Relaxed surfaces of KLiO (Pnma)

Miller indices refer to the conventional cell with roughly a = 6.3 Å, b = 3.4 Å, c = 8.4 Å. A slab's termination, or an adsorbate's site, needn't be the most stable one. Unless it was free, the lattice is the bulk crystal's, which may come from another functional.

A (001) slab (8 K, 8 Li and 8 O atoms), relaxed in r2SCAN:
24
Lattice="3.4365 0 0 0 6.267 0 0 0 31.1948" pbc="T T F"
K 0.859 3.368 8.015
O 2.577 5.02 9.098
Li 2.577 0.716 9.183
Li 0.859 5.702 9.304
O 0.859 1.319 9.631
K 2.577 3.063 10.915
K 2.577 6.143 11.949
O 0.859 4.297 13.101
Li 0.859 2.399 13.487
Li 2.577 3.757 13.576
O 2.577 1.849 13.925
K 0.859 6.24 14.989
K 0.859 3.106 16.205
O 2.577 4.983 17.27
Li 2.577 0.624 17.619
Li 0.859 5.533 17.708
O 0.859 1.164 18.094
K 2.577 3.01 19.246
K 2.577 6.196 20.279
O 0.859 4.453 21.564
Li 0.859 2.568 21.891
Li 2.577 3.849 22.012
O 2.577 1.886 22.097
K 0.859 0.235 23.18

A (103) slab (16 K, 16 Li and 16 O atoms), relaxed in r2SCAN:
48
Lattice="3.4365 0 0 0 20.5993 0 0 0 25.0598" pbc="T T F"
Li 0.899 1.246 8.322
Li 0.878 11.357 8.35
O 2.616 0.52 8.448
K 0.88 5.161 8.533
K 0.879 8.664 8.733
K 2.596 15.066 8.664
K 0.893 19.249 8.687
O 2.596 10.606 8.805
Li 2.618 2.313 9.071
Li 2.596 12.455 9.071
O 0.878 13.19 9.054
O 0.9 2.874 9.501
O 2.597 6.544 10.036
Li 0.879 6.828 10.767
Li 0.874 16.994 10.904
O 2.592 16.311 11.011
K 2.578 0.469 11.126
K 0.872 10.953 11.145
K 2.614 3.918 11.319
Li 2.597 8.119 11.273
Li 2.591 18.231 11.414
O 0.873 18.873 11.391
K 0.874 14.152 11.488
O 0.878 8.312 11.945
O 2.585 12.278 13.03
K 2.589 6.438 13.487
O 2.59 1.717 13.584
Li 0.871 2.36 13.561
Li 0.866 12.472 13.702
K 0.849 16.673 13.656
K 2.591 9.637 13.83
K 0.884 20.121 13.849
O 0.871 4.279 13.964
Li 2.589 3.597 14.071
Li 2.584 13.762 14.208
O 0.865 14.046 14.939
O 2.563 17.717 15.474
O 2.585 7.401 15.921
Li 0.867 8.136 15.904
Li 0.845 18.277 15.904
O 0.866 9.984 16.17
K 2.584 11.926 16.242
K 2.57 1.342 16.288
K 0.867 5.524 16.311
K 2.583 15.429 16.442
O 0.847 20.07 16.528
Li 2.585 9.233 16.625
Li 2.564 19.344 16.653

A (102) slab (12 K, 12 Li and 12 O atoms), relaxed in r2SCAN:
36
Lattice="3.4365 0 0 0 15.0981 0 0 0 25.3092" pbc="T T F"
K 0.859 0.481 7.925
Li 2.577 12.758 7.874
O 0.859 13.032 8.395
K 0.859 4.054 8.732
Li 0.859 6.781 8.826
O 2.577 5.94 9.132
O 2.577 1.558 9.586
Li 2.577 7.748 9.721
K 2.577 10.449 9.663
O 0.859 8.441 9.848
Li 0.859 1.782 10.354
K 2.577 13.925 10.459
Li 2.577 2.982 11.063
K 0.859 5.872 11.478
O 0.859 3.089 11.706
Li 0.859 11.912 12.271
K 0.859 8.999 12.355
O 2.577 11.218 12.497
O 0.859 13.775 12.812
K 2.577 0.897 12.954
Li 2.577 13.081 13.038
O 2.577 6.806 13.603
K 2.577 4.024 13.832
Li 0.859 6.913 14.246
K 0.859 11.068 14.85
Li 2.577 8.113 14.955
O 2.577 1.455 15.461
Li 0.859 2.147 15.588
K 0.859 14.545 15.646
O 0.859 8.337 15.723
O 0.859 3.955 16.178
Li 2.577 3.114 16.483
K 2.577 5.841 16.577
O 2.577 11.961 16.914
K 2.577 9.414 17.384
Li 0.859 12.236 17.435

A (101) slab (12 K, 12 Li and 12 O atoms), relaxed in r2SCAN:
36
Lattice="3.4365 0 0 0 10.4941 0 0 0 28.8664" pbc="T T F"
K 0.859 5.427 7.821
K 2.577 0.736 7.882
O 2.577 3.208 8.45
Li 0.859 8.169 8.684
O 2.577 7.41 8.83
Li 0.859 3.105 9.065
O 0.859 9.952 9.644
Li 2.577 9.138 9.671
Li 2.577 3.921 10.189
O 0.859 3.772 10.914
K 2.577 1.361 11.026
K 0.859 6.521 10.972
K 0.859 9.332 12.649
K 2.577 4.151 12.998
O 2.577 7.012 13.136
O 2.577 0.796 13.674
Li 0.859 1.532 13.839
Li 0.859 6.818 13.848
Li 2.577 2.21 15.027
Li 2.577 7.419 15.018
O 0.859 2.946 15.192
O 0.859 7.225 15.731
K 0.859 10.086 15.869
K 2.577 4.904 16.217
K 0.859 2.382 17.84
K 2.577 7.715 17.895
O 2.577 10.465 17.953
Li 0.859 10.316 18.678
O 2.577 4.285 19.222
Li 0.859 5.099 19.195
Li 2.577 0.638 19.801
O 0.859 6.826 20.036
Li 2.577 6.068 20.182
O 0.859 0.534 20.416
K 0.859 3.006 20.984
K 2.577 8.809 21.045

A (001) slab (12 K, 12 Li and 12 O atoms), relaxed in r2SCAN with the first 14 atoms held:
36
Lattice="3.4365 0 0 0 6.267 0 0 0 39.6121" pbc="T T F"
K 0.859 0.014 14.998
K 0.859 3.148 16.197
O 2.577 5.054 17.249
Li 2.577 0.67 17.693
Li 0.859 5.597 17.71
O 0.859 1.213 18.154
K 2.577 3.119 19.206
K 2.577 6.253 20.406
O 0.859 4.346 21.458
Li 0.859 2.464 21.902
Li 2.577 3.803 21.919
O 2.577 1.921 22.363
K 0.859 0.014 23.415
K 0.859 3.148 24.615
K 0.859 3.428 8.033
O 2.577 5.082 9.114
Li 2.577 0.776 9.203
Li 0.859 5.765 9.318
O 0.859 1.38 9.647
K 2.577 3.127 10.932
K 2.577 6.206 11.962
O 0.859 4.35 13.105
Li 0.859 2.455 13.497
Li 2.577 3.816 13.583
O 2.577 1.908 13.939
O 2.577 5.042 25.673
Li 2.577 0.683 26.029
Li 0.859 5.589 26.115
O 0.859 1.217 26.508
K 2.577 3.072 27.65
K 2.577 6.261 28.68
O 0.859 4.514 29.965
Li 0.859 2.631 30.294
Li 2.577 3.91 30.409
O 2.577 1.948 30.498
K 0.859 0.295 31.579
